Relaxed structures: Fm-3m SrS(100) on Pa-3 RuSe2(100)

2 cells of SrS(100) on 1 of RuSe2(100), with [010] along [010]; the film is strained by −1.1% and −1.1% in the plane and +0.6% along its normal. The learned potential PET-MAD placed the film on the substrate, for up to three pairs of terminations. DFT then relaxed up to 6 Å on each side of the interface, with the rest of the substrate held and the rest of the film rigid, and the same atoms of each slab alone.

The interface (16 Ru, 12 S, 32 Se and 12 Sr atoms), relaxed in r2SCAN+rVV10:
72
Lattice="5.9569 0 0 0 5.9569 0 0 0 53.76" pbc="T T F"
Se 5.226 0.703 6.811
Se 3.707 3.687 6.809
Ru 5.888 2.888 7.631
Ru 3.046 5.866 7.633
Se 2.259 2.216 8.141
Se 0.719 5.192 8.142
Se 5.238 2.257 9.777
Se 3.7 5.235 9.778
Ru 0.002 0.006 10.472
Ru 2.982 2.984 10.471
Se 2.253 0.734 11.189
Se 0.727 3.71 11.188
Se 5.243 0.714 12.742
Se 3.692 3.692 12.742
Ru 2.978 0 13.456
Ru 0 2.978 13.456
Se 2.264 2.264 14.17
Se 0.714 5.243 14.17
Se 5.243 2.264 15.721
Se 3.692 5.243 15.721
Ru 0 0 16.435
Ru 2.978 2.978 16.435
Se 2.264 0.714 17.148
Se 0.714 3.692 17.148
Se 5.243 0.714 18.699
Se 3.692 3.692 18.699
Ru 2.978 0 19.413
Ru 0 2.978 19.413
Se 2.264 2.264 20.127
Se 0.714 5.243 20.127
Se 5.243 2.264 21.677
Se 3.692 5.243 21.677
Ru 0 0 22.391
Ru 2.978 2.978 22.391
Se 2.264 0.714 23.105
Se 0.714 3.692 23.105
Se 5.237 0.716 24.645
Se 3.698 3.694 24.645
Ru 5.954 2.974 25.368
Ru 2.982 5.953 25.368
Se 2.267 2.259 26.079
Se 0.711 5.237 26.079
Se 5.231 2.202 27.654
Se 3.704 5.18 27.654
Ru 2.938 2.891 28.26
Ru 0.04 5.869 28.26
Se 2.248 0.692 28.97
Se 0.73 3.671 28.97
S 5.928 0.217 31.764
S 3.006 3.196 31.764
Sr 2.989 0.199 31.884
Sr 5.946 3.178 31.884
Sr 5.953 0.213 34.825
Sr 2.981 3.192 34.825
S 2.972 0.215 34.861
S 0.005 3.193 34.861
Sr 2.978 0.216 37.859
S 5.956 0.216 37.859
S 2.978 3.194 37.859
Sr 5.956 3.194 37.859
S 2.978 0.216 40.89
Sr 5.956 0.216 40.89
Sr 2.978 3.194 40.89
S 5.956 3.194 40.89
S 0.003 0.22 43.905
Sr 2.982 0.219 43.922
Sr 0.004 3.197 43.922
S 2.982 3.198 43.905
Sr 0.003 0.217 46.874
S 2.982 0.219 46.919
S 0.003 3.197 46.919
Sr 2.981 3.196 46.874

The strained slab of Fm-3m SrS(100) alone (12 S and 12 Sr atoms), relaxed in r2SCAN+rVV10:
24
Lattice="5.9569 0 0 0 5.9569 0 0 0 28.8" pbc="T T F"
S 0 0.225 6.854
Sr 2.979 0.225 6.9
Sr -0.001 3.202 6.901
S 2.978 3.204 6.854
S 2.976 0.226 9.873
Sr 5.956 0.225 9.853
Sr 2.976 3.204 9.853
S 5.954 3.204 9.873
Sr 2.975 0.224 12.887
S 5.954 0.224 12.887
S 2.975 3.203 12.887
Sr 5.954 3.203 12.887
S 2.975 0.224 15.918
Sr 5.954 0.224 15.918
Sr 2.975 3.203 15.918
S 5.954 3.203 15.918
S 0.001 0.228 18.933
Sr 2.98 0.227 18.95
Sr 0.002 3.205 18.95
S 2.98 3.206 18.933
Sr 0.001 0.225 21.902
S 2.979 0.227 21.946
S 0.001 3.205 21.946
Sr 2.979 3.204 21.902
